Relaxed structures from a DFT study of interstitial O in amorphous Ga2O3

They can include metastable forms and reference structures, such as a clean host or a free molecule. Learned potentials proposed many of the starting structures, and made any amorphous part.

A periodic cell (Ga72O109), relaxed in r2SCAN:
181
Lattice="12.7443 0 0 0 12.7443 0 0 0 12.7443" pbc="T T T"
O 3.472 11.232 0.244
Ga 7.926 12.037 0.221
O 4.182 3.837 0.415
O 8.92 10.476 0.631
O 0.851 12.69 0.565
O 10.825 3.994 0.691
O 1.627 5.287 0.749
O 9.743 7.653 0.654
O 6.274 11.283 0.749
Ga 7.977 7.058 0.761
Ga 11.748 12.42 0.805
O 7.741 5.28 0.915
O 5.216 6.333 0.86
Ga 5.908 4.487 1.031
Ga 1.765 11.133 0.985
Ga 8.713 3.688 1.074
Ga 5.977 9.48 1.083
Ga 2.114 1.253 1.227
O 1.042 2.772 1.293
O 12.599 7.369 1.277
O 6.887 2.91 1.402
O 8.38 0.5 1.545
Ga 11.99 2.914 1.607
Ga 2.694 3.971 1.616
Ga 4.616 11.788 1.64
O 11.187 1.195 1.683
O 11.496 10.789 1.683
O 7.067 8.272 1.87
Ga 10.912 7.296 1.985
O 3.064 7.651 2.007
Ga 1.469 6.652 2.07
O 1.483 9.908 2.328
Ga 9.691 10.441 2.34
Ga 6.973 1.397 2.409
O 3.198 2.371 2.38
O 4.697 10.085 2.425
O 5.355 0.458 2.483
O 2.678 12.525 2.456
Ga 4.524 6.497 2.646
O 9.285 3.12 2.711
O 5.574 4.934 2.923
Ga 3.128 9.232 2.944
Ga 9.641 1.176 3.005
O 2.919 5.31 2.97
O 10.678 8.861 3.053
Ga 12.512 10.104 3.136
O 10.322 6.161 3.193
O 12.043 3.807 3.26
Ga 4.255 1.504 3.519
O 8.098 10.155 3.521
Ga 10.294 4.407 3.567
O 10.019 11.959 3.587
Ga 6.96 8.643 3.829
O 0.124 11.814 3.752
O 0.84 6.623 3.881
O 5.281 7.735 3.892
O 7.935 1.072 3.964
Ga 1.755 12.672 4.191
O 5.739 2.275 4.298
O 8.241 7.376 4.335
O 10.807 1.691 4.413
Ga 5.639 4.085 4.521
Ga 9.927 8.107 4.641
Ga 11.651 0.105 4.675
Ga 12.683 2.804 4.674
Ga 2.139 5.441 4.732
O 2.989 9.074 4.712
O 3.141 1.241 4.945
O 1.658 3.644 4.949
O 12.636 9.339 4.865
Ga 8.931 11.184 4.907
O 0.536 1.117 5.041
O 9.351 4.542 5.176
Ga 6.837 0.967 5.441
Ga 0.038 7.388 5.384
O 2.585 11.573 5.394
Ga 8.127 5.923 5.518
O 9.915 9.748 5.53
O 3.268 6.655 5.643
Ga 4.456 8.186 5.612
O 4.212 4.199 5.735
O 6.368 9.366 5.741
O 6.609 5.002 5.752
O 10.984 7.098 5.81
O 5.402 12.417 5.804
Ga 2.978 2.848 6.088
Ga 1.952 9.924 6.082
O 7.893 12.112 6.065
O 11.904 3.613 6.158
O 10.959 12.04 6.226
Ga 11.602 10.218 6.339
Ga 3.683 0.022 6.424
O 0.969 5.806 6.434
Ga 10.123 3.639 6.591
Ga 6.459 11.052 6.587
O 1.009 8.249 6.791
O 6.959 2.05 6.921
O 8.432 7.094 6.931
O 5.551 7.213 6.858
Ga 5.087 5.389 7.037
O 0.524 10.812 7.111
O 3.42 9.229 7.155
O 3.995 1.72 7.272
O 9.74 2.015 7.265
Ga 0.446 4.271 7.279
Ga 2.369 6.902 7.279
Ga 7.038 8.285 7.333
O 1.995 3.331 7.629
Ga 10.716 0.451 7.665
Ga 10.172 6.965 7.668
O 11.146 9.043 7.751
O 9.754 4.945 7.868
O 8.122 9.935 7.918
O 2.832 12.005 7.982
O 3.552 5.693 8.136
Ga 5.461 2.302 8.212
O 5.638 10.815 8.234
O 12.422 0.82 8.275
Ga 8.133 1.457 8.26
O 5.762 4.165 8.366
Ga 0.016 8.249 8.424
Ga 0.93 12.118 8.371
O 11.867 6.603 8.472
Ga 3.828 10.474 8.462
O 9.251 0.065 8.763
O 12.438 3.904 8.922
Ga 9.784 9.723 8.964
O 6.378 0.888 9.056
O 1.817 7.271 9.072
O 6.605 8.298 9.223
O 9.543 7.762 9.316
Ga 2.623 3.094 9.352
Ga 8.935 4.391 9.419
Ga 7.038 10.114 9.524
O 10.975 11.155 9.477
O 8.117 2.764 9.621
Ga 12.52 2.158 9.777
Ga 11.789 5.401 9.844
O 0.459 9.329 9.809
O 1.578 1.704 9.916
O 7.642 5.587 9.908
Ga 3.149 6.054 9.919
O 4.279 2.612 9.96
Ga 6.011 4.729 10.123
Ga 7.923 7.373 10.117
O 3.484 9.633 10.082
O 0.978 11.92 10.234
Ga 5.645 0.018 10.449
O 10.89 1.679 10.528
O 2.232 4.538 10.494
Ga 2.035 8.575 10.472
O 8.717 10.068 10.52
O 3.89 12.202 10.488
Ga 10.023 12.649 10.527
O 10.28 4.719 10.618
O 4.92 6.102 10.631
Ga 12.241 10.695 10.827
Ga 2.312 0.319 10.927
O 6.115 11.009 10.858
O 12.67 6.239 11.278
O 8.349 0.206 11.401
Ga 7.513 2.1 11.368
O 12.605 3.342 11.464
O 2.798 7.151 11.455
Ga 4.375 10.51 11.468
O 6.243 3.648 11.578
O 11.198 9.064 11.604
Ga 10.699 3.218 11.713
O 5.92 1.153 11.893
Ga 4.567 2.521 11.872
Ga 0.967 4.748 11.874
O 7.819 7.936 11.866
O 11.182 11.964 11.878
Ga 9.379 9.169 12.078
O 8.934 2.817 12.239
Ga 4.499 7.148 12.151
Ga 12.39 7.829 12.217
O 3.029 1.362 12.335
O 1.275 8.89 12.26
O 0.79 10.265 12.333
O 4.981 8.926 12.381

A periodic cell (Ga72O109), relaxed in HSE06:
181
Lattice="12.7443 0 0 0 12.7443 0 0 0 12.7443" pbc="T T T"
O 3.481 11.231 0.25
Ga 7.934 12.036 0.224
O 4.195 3.819 0.423
O 8.93 10.477 0.634
O 0.855 12.676 0.589
O 10.82 3.959 0.688
O 1.631 5.286 0.744
O 9.742 7.655 0.662
O 6.282 11.273 0.749
Ga 7.987 7.049 0.759
Ga 11.754 12.406 0.814
O 7.724 5.276 0.916
O 5.183 6.326 0.869
Ga 1.772 11.125 0.976
Ga 8.691 3.676 1.064
Ga 5.895 4.493 1.066
Ga 5.974 9.475 1.083
Ga 2.113 1.252 1.224
O 1.036 2.767 1.272
O 12.59 7.355 1.28
O 6.874 2.917 1.412
O 8.366 0.506 1.543
Ga 11.987 2.888 1.603
Ga 2.694 3.971 1.607
Ga 4.629 11.785 1.638
O 11.187 1.175 1.688
O 11.503 10.78 1.7
O 7.06 8.259 1.86
Ga 10.904 7.288 1.995
O 3.046 7.654 2.038
Ga 1.461 6.645 2.074
O 1.495 9.926 2.337
Ga 9.696 10.425 2.342
Ga 6.961 1.396 2.405
O 3.179 2.378 2.385
O 4.695 10.084 2.416
O 5.342 0.467 2.473
O 2.682 12.546 2.471
O 9.273 3.107 2.695
Ga 4.506 6.5 2.652
O 5.555 4.94 2.939
Ga 9.624 1.168 3.002
O 2.902 5.31 2.967
Ga 3.131 9.238 2.957
O 10.664 8.846 3.059
Ga 12.524 10.113 3.145
O 10.302 6.123 3.158
O 12.035 3.781 3.254
Ga 4.236 1.502 3.514
O 8.097 10.129 3.52
Ga 10.286 4.382 3.552
O 9.999 11.947 3.577
Ga 6.965 8.62 3.818
O 0.12 11.814 3.77
O 0.831 6.624 3.886
O 5.279 7.739 3.886
O 7.911 1.067 3.959
Ga 1.751 12.677 4.188
O 5.719 2.274 4.299
O 8.251 7.374 4.342
O 10.779 1.682 4.406
Ga 5.644 4.081 4.53
Ga 11.646 0.119 4.666
Ga 12.706 2.826 4.673
Ga 2.132 5.458 4.733
Ga 9.92 8.136 4.66
O 3.015 9.106 4.727
O 12.617 9.337 4.861
Ga 8.914 11.178 4.89
O 0.529 1.134 4.997
O 3.137 1.255 4.955
O 1.666 3.666 4.975
O 9.364 4.536 5.171
Ga 6.823 0.958 5.439
Ga 0.036 7.402 5.386
O 2.57 11.593 5.405
Ga 8.143 5.915 5.516
O 9.917 9.771 5.534
O 3.254 6.673 5.636
Ga 4.465 8.186 5.613
O 4.224 4.212 5.744
O 6.626 4.994 5.75
O 6.363 9.358 5.749
O 10.982 7.113 5.805
O 5.392 12.412 5.806
O 7.874 12.094 6.046
Ga 2.998 2.86 6.099
Ga 1.973 9.937 6.104
O 11.919 3.606 6.161
O 10.987 12.054 6.227
Ga 11.61 10.231 6.339
Ga 3.678 0.032 6.424
O 0.967 5.816 6.444
Ga 10.139 3.643 6.585
Ga 6.445 11.044 6.581
O 5.558 7.204 6.845
O 1.01 8.258 6.788
O 6.955 2.022 6.928
O 8.439 7.093 6.922
Ga 5.096 5.388 7.043
O 0.533 10.809 7.12
O 3.424 9.236 7.168
O 4.006 1.722 7.272
O 9.748 2.023 7.259
Ga 0.465 4.269 7.272
Ga 2.366 6.91 7.277
Ga 7.044 8.28 7.327
O 2.013 3.339 7.638
Ga 10.726 0.466 7.656
Ga 10.176 6.963 7.665
O 11.149 9.059 7.749
O 9.761 4.948 7.858
O 8.119 9.93 7.923
O 2.835 12.005 7.982
O 3.564 5.721 8.133
Ga 5.463 2.295 8.224
O 5.639 10.819 8.235
O 12.427 0.817 8.285
Ga 8.146 1.462 8.257
O 5.75 4.159 8.372
Ga 0.013 8.26 8.419
Ga 0.933 12.115 8.379
O 11.862 6.618 8.482
Ga 3.832 10.481 8.472
O 9.273 0.084 8.762
O 12.449 3.91 8.912
Ga 9.777 9.72 8.963
O 6.393 0.908 9.088
O 1.82 7.282 9.067
O 6.611 8.29 9.212
O 9.541 7.764 9.301
Ga 2.619 3.097 9.367
Ga 8.942 4.4 9.408
Ga 7.034 10.104 9.521
O 10.958 11.146 9.501
O 8.136 2.771 9.607
Ga 12.52 2.17 9.779
Ga 11.8 5.401 9.841
O 0.452 9.325 9.815
O 1.571 1.713 9.929
O 7.646 5.59 9.893
Ga 3.155 6.063 9.912
O 4.267 2.597 9.964
Ga 6.02 4.733 10.12
Ga 7.93 7.376 10.109
O 3.473 9.648 10.088
O 0.985 11.92 10.236
Ga 5.646 0.013 10.455
O 10.903 1.681 10.541
O 2.237 4.551 10.491
Ga 2.031 8.578 10.467
O 8.704 10.039 10.519
O 3.893 12.203 10.493
Ga 10.037 12.654 10.531
O 10.287 4.719 10.603
O 4.923 6.094 10.636
Ga 12.239 10.691 10.833
O 6.108 11.003 10.849
Ga 2.32 0.324 10.918
Ga 7.513 2.096 11.341
O 12.67 6.245 11.277
O 8.364 0.2 11.406
O 12.598 3.373 11.444
O 2.813 7.163 11.439
O 6.241 3.625 11.544
Ga 4.376 10.507 11.47
O 11.195 9.06 11.616
Ga 10.692 3.224 11.707
O 5.93 1.147 11.893
Ga 4.58 2.514 11.869
Ga 0.97 4.759 11.868
O 7.835 7.914 11.862
O 11.199 11.968 11.883
Ga 4.504 7.145 12.146
Ga 9.377 9.164 12.081
O 8.92 2.828 12.222
Ga 12.383 7.825 12.224
O 3.032 1.353 12.335
O 1.256 8.894 12.254
O 0.802 10.245 12.328
O 4.985 8.921 12.38

A periodic cell (Ga72O109, charge -1, net moment 1 μB), relaxed in r2SCAN:
181
Lattice="12.7443 0 0 0 12.7443 0 0 0 12.7443" pbc="T T T"
O 3.424 11.065 0.228
Ga 7.885 12.036 0.287
O 4.178 3.727 0.531
O 0.926 12.39 0.552
O 10.896 3.935 0.688
O 9.749 7.669 0.688
O 8.907 10.472 0.665
Ga 1.667 10.673 0.66
O 6.22 11.275 0.731
O 1.064 2.81 0.846
O 1.638 5.359 0.814
Ga 7.993 7.051 0.792
Ga 11.798 12.338 0.808
O 5.144 6.267 0.908
O 7.743 5.28 0.969
Ga 8.715 3.678 1.131
Ga 5.9 4.463 1.09
Ga 5.965 9.486 1.124
Ga 1.991 1.134 1.342
O 12.656 7.485 1.315
O 6.918 2.924 1.457
O 8.379 0.494 1.598
O 11.216 1.139 1.594
Ga 12.093 2.84 1.586
Ga 2.623 3.944 1.587
O 11.53 10.71 1.682
Ga 4.503 11.794 1.659
O 7.037 8.237 1.884
Ga 10.951 7.297 1.989
O 3.068 7.662 2.05
Ga 1.476 6.68 2.149
O 1.488 9.917 2.332
O 5.384 0.512 2.351
Ga 9.688 10.385 2.372
Ga 6.974 1.417 2.475
O 2.989 2.406 2.521
O 4.709 10.085 2.457
O 2.959 12.573 2.577
O 9.367 3.083 2.719
Ga 4.492 6.446 2.706
Ga 9.673 1.111 2.985
O 5.558 4.889 2.984
O 2.895 5.277 3.013
Ga 3.136 9.263 2.973
O 0.949 1.424 3.052
O 10.659 8.825 3.088
O 12.126 3.732 3.23
O 10.415 6.127 3.199
Ga 12.536 10.11 3.178
Ga 4.128 1.316 3.459
Ga 10.4 4.361 3.588
O 8.073 10.082 3.55
O 9.985 11.879 3.598
Ga 6.955 8.568 3.848
O 0.822 6.57 3.923
O 5.265 7.692 3.924
O 0.074 11.795 3.862
O 7.956 1.123 4.018
Ga 1.64 0.042 4.304
O 10.878 1.592 4.348
O 5.631 2.169 4.294
O 8.23 7.275 4.321
Ga 12.739 2.588 4.607
Ga 5.593 3.981 4.559
Ga 9.916 8.008 4.65
O 2.957 9.023 4.727
Ga 2.118 5.37 4.772
Ga 11.637 0.038 4.868
O 12.641 9.291 4.889
Ga 8.921 11.103 4.938
O 3.094 1.23 5.018
O 1.614 3.587 5.1
O 9.356 4.481 5.152
Ga 6.792 0.932 5.439
Ga 0.027 7.322 5.426
O 2.529 11.546 5.384
O 0.424 0.989 5.538
Ga 8.114 5.831 5.536
Ga 4.43 8.136 5.636
O 9.894 9.649 5.552
O 3.252 6.6 5.671
O 4.192 4.139 5.802
O 6.589 4.913 5.782
O 10.978 7.027 5.842
O 6.35 9.308 5.758
O 5.352 12.369 5.788
O 11.865 3.593 6.004
O 7.846 12.056 6.048
Ga 1.91 9.895 6.074
Ga 2.971 2.785 6.185
O 10.829 11.921 6.311
Ga 11.571 10.114 6.379
Ga 3.631 12.71 6.427
O 0.952 5.761 6.477
Ga 10.137 3.573 6.584
Ga 6.407 11.008 6.558
O 0.985 8.197 6.824
O 6.92 2.002 6.939
O 8.425 7.052 6.918
O 5.544 7.159 6.871
Ga 5.06 5.345 7.071
O 3.401 9.189 7.147
O 0.48 10.765 7.126
Ga 0.431 4.136 7.164
O 3.973 1.634 7.341
O 9.744 1.938 7.271
Ga 2.349 6.863 7.31
Ga 7.034 8.234 7.34
Ga 10.675 0.341 7.749
O 1.993 3.297 7.738
Ga 10.157 6.868 7.708
O 9.65 4.888 7.821
O 11.131 8.939 7.787
O 8.119 9.895 7.919
O 2.798 11.937 8.005
Ga 5.427 2.257 8.245
O 3.546 5.707 8.194
O 5.621 10.789 8.223
Ga 8.115 1.458 8.277
O 12.378 0.698 8.386
O 5.689 4.113 8.427
Ga 0.917 12.026 8.415
Ga 12.743 8.104 8.469
Ga 3.819 10.418 8.458
O 11.835 6.485 8.561
O 12.262 3.767 8.736
O 9.202 0.073 8.858
Ga 9.755 9.654 8.961
O 6.361 0.882 9.103
O 1.815 7.306 9.114
O 6.58 8.283 9.229
O 9.493 7.71 9.324
Ga 8.867 4.404 9.409
O 10.925 11.133 9.425
Ga 2.558 3.089 9.488
Ga 7.031 10.1 9.509
O 8.097 2.753 9.646
Ga 12.459 2.138 9.707
O 0.395 9.288 9.783
Ga 11.846 5.232 9.943
O 7.542 5.573 9.897
Ga 3.09 6.116 9.967
O 1.49 1.71 10.1
O 4.212 2.57 10.066
Ga 7.881 7.346 10.142
O 3.491 9.605 10.087
Ga 5.921 4.709 10.182
O 0.998 11.795 10.309
Ga 5.61 0.009 10.481
O 8.704 10.038 10.523
O 3.864 12.187 10.529
O 10.919 1.679 10.642
O 2.206 4.59 10.568
O 10.186 4.757 10.611
Ga 1.975 8.678 10.559
Ga 9.999 12.662 10.6
O 4.84 6.095 10.709
Ga 12.164 10.636 10.752
O 6.114 10.998 10.84
Ga 2.277 0.275 11.038
O 12.479 3.716 11.199
O 12.685 6.379 11.333
Ga 7.484 2.113 11.401
O 8.352 0.209 11.482
O 2.731 7.256 11.534
Ga 4.405 10.467 11.471
O 6.194 3.639 11.636
O 11.178 9.122 11.632
Ga 10.643 3.265 11.716
O 5.925 1.13 11.926
O 7.827 7.909 11.889
O 11.221 11.915 11.861
Ga 4.524 2.434 11.963
Ga 0.945 4.862 11.959
Ga 9.354 9.168 12.097
Ga 4.441 7.147 12.227
O 1.07 9.409 12.185
O 8.895 2.852 12.265
Ga 12.482 7.991 12.26
O 5.029 8.889 12.393
O 3.052 1.22 12.476

A periodic cell (Ga72O109, charge -1, net moment 1 μB), relaxed in HSE06:
181
Lattice="12.7443 0 0 0 12.7443 0 0 0 12.7443" pbc="T T T"
O 3.437 11.065 0.23
Ga 7.895 12.03 0.292
O 4.183 3.726 0.519
O 0.932 12.377 0.57
O 10.893 3.902 0.693
O 9.743 7.661 0.69
O 8.919 10.469 0.67
Ga 1.682 10.67 0.661
O 6.23 11.266 0.735
O 1.632 5.342 0.813
Ga 7.993 7.038 0.79
Ga 11.808 12.327 0.819
O 1.063 2.788 0.855
O 5.122 6.264 0.913
O 7.726 5.272 0.971
Ga 8.691 3.662 1.124
Ga 5.883 4.463 1.115
Ga 5.961 9.481 1.122
Ga 2.009 1.127 1.328
O 12.645 7.468 1.318
O 6.901 2.922 1.464
O 8.374 0.495 1.598
O 11.222 1.12 1.609
Ga 12.095 2.82 1.587
Ga 2.625 3.927 1.579
O 11.536 10.706 1.705
Ga 4.509 11.788 1.668
O 7.033 8.229 1.874
Ga 10.939 7.291 1.994
Ga 1.465 6.661 2.15
O 3.049 7.654 2.077
O 1.5 9.922 2.335
O 5.385 0.5 2.367
O 4.703 10.075 2.447
Ga 9.694 10.371 2.376
Ga 6.969 1.409 2.472
O 2.979 2.395 2.516
O 2.966 12.575 2.577
O 9.35 3.071 2.708
Ga 4.473 6.444 2.707
Ga 9.666 1.105 2.985
O 0.948 1.416 3.047
O 5.538 4.89 2.993
O 2.878 5.27 3.009
Ga 3.136 9.258 2.983
O 10.634 8.808 3.09
O 12.111 3.708 3.234
O 10.399 6.097 3.169
Ga 12.559 10.13 3.185
Ga 4.122 1.323 3.452
Ga 10.385 4.344 3.57
O 8.07 10.063 3.551
O 9.973 11.871 3.595
Ga 6.955 8.55 3.835
O 0.813 6.571 3.926
O 5.262 7.692 3.917
O 0.082 11.809 3.871
O 7.942 1.113 4.015
Ga 1.645 0.051 4.321
O 5.622 2.171 4.297
O 8.234 7.277 4.331
O 10.864 1.586 4.351
Ga 12.727 2.603 4.627
Ga 5.593 3.979 4.563
Ga 9.904 8.035 4.665
O 2.98 9.052 4.741
Ga 2.107 5.378 4.769
Ga 11.637 0.046 4.866
O 12.621 9.296 4.881
Ga 8.906 11.097 4.925
O 3.094 1.237 5.019
O 1.611 3.599 5.11
O 9.363 4.48 5.15
Ga 6.784 0.925 5.438
Ga 0.023 7.337 5.423
O 2.526 11.561 5.402
O 0.419 1.004 5.529
Ga 8.121 5.826 5.533
Ga 4.436 8.132 5.633
O 9.894 9.669 5.558
O 3.235 6.614 5.661
O 4.195 4.149 5.802
O 6.597 4.909 5.776
O 10.975 7.046 5.838
O 6.345 9.301 5.768
O 5.351 12.367 5.799
O 11.87 3.594 6.024
O 7.834 12.041 6.036
Ga 1.933 9.907 6.098
Ga 2.977 2.795 6.184
O 10.854 11.933 6.317
Ga 11.578 10.124 6.381
Ga 3.636 12.722 6.432
O 0.949 5.77 6.482
Ga 10.14 3.581 6.582
Ga 6.399 11.001 6.559
O 0.981 8.206 6.819
O 6.918 1.98 6.945
O 8.428 7.049 6.913
O 5.546 7.151 6.858
Ga 5.063 5.343 7.071
O 0.491 10.762 7.135
Ga 0.442 4.144 7.169
O 3.403 9.197 7.161
O 3.98 1.643 7.334
O 9.746 1.949 7.264
Ga 2.345 6.871 7.303
Ga 7.036 8.229 7.334
Ga 10.681 0.362 7.74
O 2.003 3.305 7.738
Ga 10.161 6.867 7.704
O 9.66 4.891 7.821
O 11.137 8.956 7.789
O 8.115 9.89 7.927
O 2.801 11.941 8.006
O 3.551 5.728 8.184
O 5.622 10.787 8.225
Ga 8.122 1.463 8.277
Ga 5.428 2.255 8.252
O 12.379 0.698 8.393
O 5.681 4.112 8.427
Ga 0.919 12.03 8.418
Ga 12.743 8.114 8.467
Ga 3.822 10.426 8.468
O 11.834 6.497 8.567
O 12.283 3.777 8.745
O 9.225 0.096 8.86
Ga 9.748 9.651 8.962
O 6.37 0.899 9.124
O 1.822 7.32 9.106
O 6.587 8.273 9.219
O 9.496 7.71 9.311
Ga 8.876 4.409 9.406
Ga 2.556 3.095 9.489
Ga 7.027 10.086 9.509
O 10.905 11.126 9.453
O 8.112 2.759 9.636
Ga 12.462 2.147 9.709
O 0.386 9.277 9.803
Ga 11.85 5.24 9.944
O 7.551 5.575 9.887
Ga 3.099 6.126 9.953
O 1.488 1.719 10.096
O 4.201 2.56 10.059
Ga 7.891 7.348 10.135
O 3.481 9.618 10.094
Ga 5.932 4.715 10.173
O 1.001 11.799 10.306
Ga 5.614 0.005 10.483
O 8.691 10.002 10.526
O 3.87 12.187 10.526
O 2.212 4.604 10.554
O 10.193 4.755 10.605
Ga 1.975 8.677 10.561
Ga 10.013 12.67 10.606
O 10.933 1.688 10.652
O 4.845 6.092 10.702
Ga 12.157 10.635 10.757
O 6.108 10.993 10.832
Ga 2.288 0.283 11.017
O 12.483 3.741 11.203
O 12.692 6.397 11.328
Ga 7.484 2.113 11.381
O 8.367 0.201 11.487
O 2.745 7.255 11.519
Ga 4.408 10.464 11.473
O 6.194 3.622 11.602
Ga 10.644 3.271 11.717
O 11.18 9.128 11.656
O 5.931 1.129 11.919
Ga 0.955 4.889 11.942
O 7.838 7.885 11.885
O 11.239 11.924 11.867
Ga 4.535 2.437 11.951
Ga 9.353 9.157 12.104
Ga 4.45 7.141 12.217
O 1.085 9.397 12.197
O 8.886 2.86 12.253
Ga 12.485 7.998 12.271
O 5.03 8.883 12.391
O 3.053 1.22 12.459

A periodic cell (Ga72O109, charge -2), relaxed in r2SCAN:
181
Lattice="12.7443 0 0 0 12.7443 0 0 0 12.7443" pbc="T T T"
O 3.41 11.068 0.24
Ga 7.864 12.031 0.275
O 4.239 3.87 0.411
O 0.932 12.417 0.479
O 10.914 3.869 0.687
O 9.732 7.674 0.715
O 8.895 10.466 0.661
Ga 1.64 10.689 0.652
O 6.201 11.278 0.733
O 1.063 2.985 0.766
O 1.746 5.431 0.822
Ga 7.973 7.06 0.806
Ga 11.806 12.338 0.788
O 7.753 5.277 0.943
O 5.189 6.329 0.937
Ga 8.72 3.658 1.112
Ga 5.925 4.499 1.118
Ga 5.947 9.498 1.149
O 12.659 7.489 1.335
Ga 1.99 1.268 1.419
O 11.12 1.129 1.496
O 6.9 2.929 1.45
O 8.346 0.493 1.582
Ga 12.119 2.758 1.631
Ga 2.774 4.051 1.6
O 11.536 10.715 1.675
Ga 4.475 11.816 1.668
O 7.025 8.247 1.906
Ga 10.952 7.301 1.996
O 3.08 7.7 2.067
Ga 1.491 6.71 2.16
O 1.471 9.945 2.335
O 5.394 0.47 2.419
O 3.188 2.483 2.382
Ga 9.684 10.393 2.362
Ga 6.96 1.42 2.469
O 4.69 10.111 2.476
O 2.927 12.624 2.568
O 9.336 3.091 2.719
Ga 4.527 6.503 2.729
O 0.783 1.425 2.921
Ga 9.658 1.092 2.958
O 5.608 4.934 2.997
Ga 3.112 9.299 2.989
O 2.979 5.326 3.06
O 10.668 8.836 3.092
O 12.113 3.766 3.207
O 10.412 6.14 3.215
Ga 12.507 10.083 3.187
Ga 4.135 1.374 3.444
Ga 10.389 4.358 3.579
O 8.066 10.08 3.56
O 9.955 11.873 3.57
O 0.851 6.568 3.938
Ga 6.962 8.577 3.88
O 7.945 1.114 4.008
O 5.27 7.719 3.972
O 0.038 11.713 3.955
Ga 1.583 0.084 4.169
O 10.849 1.587 4.312
O 5.643 2.2 4.302
O 8.238 7.28 4.342
Ga 0.063 2.573 4.491
Ga 5.604 4.008 4.566
Ga 9.934 8 4.659
O 2.929 9.011 4.735
Ga 2.151 5.385 4.787
Ga 11.649 0.072 4.867
O 12.633 9.239 4.902
Ga 8.925 11.107 4.937
O 3.074 1.265 4.968
O 1.636 3.607 5.07
O 9.354 4.479 5.151
O 2.491 11.581 5.317
Ga 6.779 0.932 5.426
Ga 0.044 7.316 5.447
O 0.445 1.014 5.494
Ga 8.127 5.831 5.557
O 9.899 9.648 5.55
O 3.255 6.609 5.736
Ga 4.41 8.162 5.685
O 4.187 4.163 5.798
O 6.586 4.94 5.798
O 6.356 9.311 5.789
O 5.339 12.365 5.768
O 10.987 7.011 5.859
O 11.881 3.554 5.956
O 7.84 12.055 6.045
Ga 1.917 9.937 6.068
Ga 2.976 2.788 6.165
O 10.828 11.923 6.295
Ga 11.582 10.117 6.369
Ga 3.595 12.719 6.356
O 0.941 5.738 6.494
Ga 10.165 3.559 6.562
Ga 6.395 11.022 6.559
O 6.909 1.978 6.942
O 8.428 7.052 6.941
O 5.526 7.172 6.92
O 1.012 8.182 6.854
Ga 0.421 4.086 7.136
Ga 5.04 5.355 7.089
O 3.431 9.277 7.127
O 0.486 10.762 7.131
O 3.988 1.629 7.294
O 9.748 1.93 7.255
Ga 2.319 6.8 7.36
Ga 7.037 8.237 7.36
Ga 10.668 0.332 7.737
O 1.988 3.266 7.726
Ga 10.171 6.847 7.724
O 9.667 4.878 7.804
O 11.139 8.935 7.781
O 8.126 9.892 7.934
O 2.791 11.966 7.976
O 3.524 5.655 8.247
O 5.638 10.825 8.239
Ga 8.12 1.451 8.262
Ga 5.408 2.25 8.255
O 12.371 0.689 8.368
O 5.697 4.108 8.411
Ga 0.922 12.034 8.423
Ga 12.74 8.098 8.472
Ga 3.827 10.476 8.469
O 11.836 6.482 8.613
O 12.263 3.756 8.723
O 9.19 0.047 8.833
Ga 9.759 9.642 8.958
O 6.364 0.91 9.147
O 1.807 7.27 9.153
O 9.5 7.71 9.33
O 6.585 8.296 9.251
Ga 8.898 4.399 9.403
O 10.927 11.112 9.425
Ga 2.534 3.06 9.49
Ga 7.038 10.115 9.524
O 8.144 2.743 9.62
Ga 12.44 2.122 9.703
O 0.404 9.272 9.786
O 7.561 5.576 9.869
O 4.199 2.541 10.037
Ga 11.895 5.204 9.99
Ga 3.047 6.056 10.038
O 1.472 1.671 10.091
Ga 7.889 7.346 10.146
O 3.496 9.62 10.079
Ga 5.937 4.716 10.156
O 0.988 11.777 10.312
Ga 5.57 0.021 10.495
O 8.713 10.037 10.535
O 10.893 1.626 10.618
O 2.177 4.518 10.632
O 10.204 4.731 10.617
Ga 1.992 8.676 10.559
O 3.825 12.193 10.555
Ga 9.99 12.62 10.584
O 4.836 6.069 10.727
Ga 12.166 10.606 10.759
O 6.099 11.011 10.843
Ga 2.23 0.272 11.117
O 12.452 3.62 11.168
Ga 7.479 2.085 11.354
O 12.705 6.25 11.429
O 8.339 0.186 11.461
O 6.227 3.589 11.546
O 2.754 7.27 11.543
Ga 4.397 10.47 11.484
O 11.194 9.064 11.634
Ga 10.63 3.208 11.718
Ga 4.534 2.462 11.948
O 7.831 7.903 11.894
O 11.2 11.865 11.858
O 5.909 1.119 11.951
Ga 0.932 4.601 12.127
Ga 9.37 9.157 12.104
Ga 4.457 7.149 12.233
O 1.074 9.386 12.19
O 8.878 2.824 12.252
Ga 12.511 7.917 12.25
O 5.032 8.899 12.401
O 3.03 1.283 12.497
